Relaxed structures: R-3m As(0001) on Im-3m W(100)

5 cells of As(0001) on 6 of W(100), with [10-10] along [001]; the film is strained by +0.7% and −3.1% in the plane and +3.0% along its normal. The learned potential PET-MAD placed the film on the substrate, for up to three pairs of terminations. DFT then relaxed up to 6 Å on each side of the interface, with the rest of the substrate held and the rest of the film rigid, and the same atoms of each slab alone.

The interface (As40W48), relaxed in r2SCAN+rVV10:
88
Lattice="-6.3177 0 0 -3.1589 -9.4765 0 0 0 40.32" pbc="T T F"
W -7.891 -7.898 6.976
W -4.732 -7.898 6.976
W -7.891 -4.739 6.976
W -4.732 -4.739 6.976
W -4.732 -1.58 6.976
W -1.573 -1.58 6.976
W -6.315 -6.317 8.37
W -3.156 -6.317 8.37
W -6.315 -3.158 8.37
W -3.156 -3.158 8.37
W -6.315 0.001 8.37
W -3.156 0.001 8.37
W -7.897 -7.897 10.021
W -4.738 -7.897 10.021
W -4.738 -4.738 10.021
W -1.579 -4.738 10.021
W -4.738 -1.579 10.021
W -1.579 -1.579 10.021
W -6.318 -6.318 11.565
W -3.159 -6.318 11.565
W -6.318 -3.159 11.565
W -3.159 -3.159 11.565
W -3.159 0 11.565
W 0 0 11.565
W -7.902 -7.895 13.156
W -4.739 -7.89 13.159
W -4.742 -4.736 13.168
W -1.583 -4.739 13.175
W -4.737 -1.587 13.162
W -1.579 -1.582 13.167
W -6.322 -9.47 14.677
W -6.321 -6.315 14.709
W -3.167 -6.307 14.741
W -6.314 -3.168 14.728
W -3.162 -3.16 14.72
W -0.005 -0.003 14.712
W -7.934 -7.895 16.293
W -4.759 -7.894 16.307
W -4.755 -4.751 16.348
W -1.586 -4.745 16.346
W -4.732 -1.582 16.31
W -1.548 -1.59 16.307
W -3.15 -0.002 17.7
W -6.39 -6.325 17.812
W -3.161 -3.163 17.834
W -3.137 -9.401 17.882
W -6.278 -3.113 17.919
W -3.199 -6.419 18.027
As -1.607 -1.456 19.107
As -1.618 -4.689 19.158
As -7.572 -9.274 19.785
As -5.068 -6.246 19.839
As -4.28 -3.078 20.033
As -3.746 -8.194 20.135
As -7.993 -6.964 20.509
As -6.666 -3.028 20.941
As -4.693 -1.327 21.646
As -4.821 -4.755 21.709
As -8.093 -8.714 24.217
As -4.936 -6.833 24.217
As -1.781 -4.931 24.201
As -1.78 -1.138 24.203
As -4.924 -3.034 24.25
As -3.906 -8.722 25.531
As -7.064 -6.827 25.531
As -3.906 -4.931 25.531
As -7.064 -3.036 25.531
As -3.906 -1.141 25.531
As -5.997 -8.721 27.912
As -2.838 -6.825 27.912
As -5.997 -4.93 27.912
As -2.838 -3.035 27.912
As -5.997 -1.139 27.912
As -8.123 -8.721 29.211
As -4.964 -6.826 29.211
As -1.806 -4.931 29.211
As -4.964 -3.035 29.211
As -1.806 -1.14 29.211
As -4.011 -8.722 31.917
As -7.17 -6.826 31.917
As -4.011 -4.931 31.917
As -7.17 -3.036 31.917
As -4.011 -1.14 31.917
As -6.134 -8.721 33.231
As -2.975 -6.825 33.231
As -6.134 -4.93 33.231
As -2.975 -3.035 33.231
As -6.134 -1.139 33.231

The strained slab of R-3m As(0001) alone (As40), relaxed in r2SCAN+rVV10:
40
Lattice="-6.3177 0 0 -3.1589 -9.4765 0 0 0 26.88" pbc="T T F"
As -3.871 -8.758 6.938
As -7.028 -6.863 6.938
As -3.87 -4.968 6.935
As -7.03 -3.073 6.936
As -3.871 -1.177 6.937
As -2.833 -6.863 8.25
As -5.993 -8.761 8.252
As -5.992 -4.968 8.251
As -2.833 -3.074 8.252
As -5.994 -1.179 8.251
As -8.21 -8.765 10.944
As -5.051 -6.87 10.944
As -1.893 -4.976 10.943
As -5.051 -3.079 10.943
As -1.892 -1.184 10.945
As -4.019 -8.767 12.244
As -7.178 -6.871 12.244
As -4.019 -4.976 12.244
As -7.178 -3.08 12.244
As -4.019 -1.185 12.244
As -6.111 -8.765 14.626
As -2.952 -6.87 14.626
As -6.111 -4.975 14.626
As -2.952 -3.079 14.626
As -6.111 -1.184 14.626
As -8.237 -8.766 15.925
As -5.078 -6.871 15.925
As -1.919 -4.975 15.925
As -5.078 -3.08 15.925
As -1.919 -1.185 15.925
As -4.124 -8.766 18.63
As -7.283 -6.871 18.63
As -4.124 -4.976 18.63
As -7.283 -3.08 18.63
As -4.124 -1.185 18.63
As -6.248 -8.765 19.945
As -3.089 -6.87 19.945
As -6.248 -4.975 19.945
As -3.089 -3.08 19.945
As -6.248 -1.184 19.945
